Relaxed surfaces of Y4AlSe3 (I4/mmm)

Miller indices refer to the conventional cell with roughly a = 5.8 Å, c = 11.7 Å. A slab's termination, or an adsorbate's site, needn't be the most stable one. Unless it was free, the lattice is the bulk crystal's, which may come from another functional.

A (001) slab (2 Al, 6 Se and 8 Y atoms), relaxed in RPBE with the first 8 atoms held:
16
Lattice="5.8889 0 0 0 5.8889 0 0 0 24.1953" pbc="T T F"
Y 0 0 10.589
Se 2.944 0 10.609
Se 0 2.944 10.609
Y 2.944 2.944 10.628
Se 0 0 13.567
Y 2.944 0 13.567
Y 0 2.944 13.567
Al 2.944 2.944 13.567
Al 0 0 7.498
Se 2.944 2.944 7.62
Y 2.944 0 7.79
Y 0 2.944 7.79
Y 0 0 16.326
Y 2.944 2.944 16.383
Se 2.944 0 16.75
Se 0 2.944 16.75

A (001) slab (2 Al, 6 Se and 8 Y atoms), relaxed in RPBE with the first 8 atoms held:
16
Lattice="5.8889 0 0 0 5.8889 0 0 0 24.1953" pbc="T T F"
Al 0 0 6.248
Se 2.944 2.944 6.37
Y 2.944 0 6.54
Y 0 2.944 6.54
Y 0 0 9.339
Se 2.944 0 9.359
Se 0 2.944 9.359
Y 2.944 2.944 9.378
Se 0 0 12.219
Y 2.944 0 12.347
Y 0 2.944 12.347
Al 2.944 2.944 12.288
Y 0 0 15.004
Y 2.944 2.944 15.106
Se 2.944 0 15.483
Se 0 2.944 15.483

A (001) slab with N added as an adsorbate (2 Al, 1 N, 6 Se and 8 Y atoms), relaxed in RPBE with the first 8 atoms held:
17
Lattice="5.8889 0 0 0 5.8889 0 0 0 24.1953" pbc="T T F"
Se 2.944 0 6.196
Se 0 2.944 6.196
Y 0 0 6.619
Y 2.944 2.944 6.562
Se 0 0 9.378
Y 2.944 0 9.378
Y 0 2.944 9.378
Al 2.944 2.944 9.378
Y 0.031 0.029 12.275
Y 2.938 2.937 12.306
Se 5.884 2.969 12.324
Se 2.972 5.883 12.322
Se 2.834 2.834 15.15
Y 5.827 3.265 15.254
Y 3.258 5.826 15.254
Al 0.266 0.27 15.76
N 4.926 4.931 16.3

A (001) slab (2 Al, 6 Se and 8 Y atoms), relaxed in RPBE with the first 8 atoms held:
16
Lattice="5.8889 0 0 0 5.8889 0 0 0 24.1953" pbc="T T F"
Se 2.944 0 6.196
Se 0 2.944 6.196
Y 0 0 6.619
Y 2.944 2.944 6.562
Se 0 0 9.378
Y 2.944 0 9.378
Y 0 2.944 9.378
Al 2.944 2.944 9.378
Y 2.941 2.941 12.339
Se 5.887 2.943 12.268
Se 2.943 5.887 12.268
Y 5.886 5.885 12.384
Y 5.877 2.936 15.101
Y 2.936 5.876 15.101
Se 2.932 2.932 15.308
Al 5.879 5.878 15.434

A (001) slab (3 Al, 9 Se and 12 Y atoms), relaxed in r2SCAN with the first 8 atoms held:
24
Lattice="5.8298 0 0 0 5.8298 0 0 0 29.962" pbc="T T F"
Se 0 0 13.507
Y 2.915 0 13.507
Y 0 2.915 13.507
Al 2.915 2.915 13.507
Se 2.915 0 16.436
Se 0 2.915 16.436
Y 2.915 2.915 16.418
Y 0 0 16.455
Al 0 0 7.515
Se 2.915 2.915 7.628
Y 2.915 0 7.79
Y 0 2.915 7.79
Y 0 0 10.492
Se 2.915 0 10.617
Se 0 2.915 10.617
Y 2.915 2.915 10.588
Se 2.915 2.915 19.296
Al 0 0 19.354
Y 2.915 0 19.389
Y 0 2.915 19.389
Y 0 0 22.147
Y 2.915 2.915 22.06
Se 2.915 0 22.48
Se 0 2.915 22.48
